Relaxed structures: Fm-3m Ir(111) on Fm-3m Rh(111)

1 cell of Ir(111) on 1 of Rh(111), with [01-1] along [10-1]; the film is strained by −1.0% and −1.0% in the plane and +0.7% along its normal. The learned potential PET-MAD placed the film on the substrate, for up to three pairs of terminations. DFT then relaxed up to 6 Å on each side of the interface, with the rest of the substrate held and the rest of the film rigid, and the same atoms of each slab alone.

The interface (Ir6Rh6), relaxed in r2SCAN+rVV10:
12
Lattice="2.6831 0 0 -1.3416 2.3237 0 0 0 38.4" pbc="T T F"
Rh 1.344 0.774 7.128
Rh 0.001 1.547 9.267
Rh 0.006 0.005 11.43
Rh 1.347 0.778 13.622
Rh 0.011 1.548 15.807
Rh -0.003 0.007 18.006
Ir 1.358 0.77 20.203
Ir 0 1.554 22.421
Ir -0.004 0.006 24.646
Ir 1.341 0.779 26.875
Ir 0.002 1.555 29.086
Ir 0.002 0.007 31.265

The strained slab of Fm-3m Ir(111) alone (Ir6), relaxed in r2SCAN+rVV10:
6
Lattice="2.6831 0 0 -1.3416 2.3237 0 0 0 25.6" pbc="T T F"
Ir 1.357 0.77 7.292
Ir -0.003 1.555 9.472
Ir 2.674 0.01 11.686
Ir 1.34 0.779 13.922
Ir 0.001 1.555 16.132
Ir 0.001 0.007 18.312
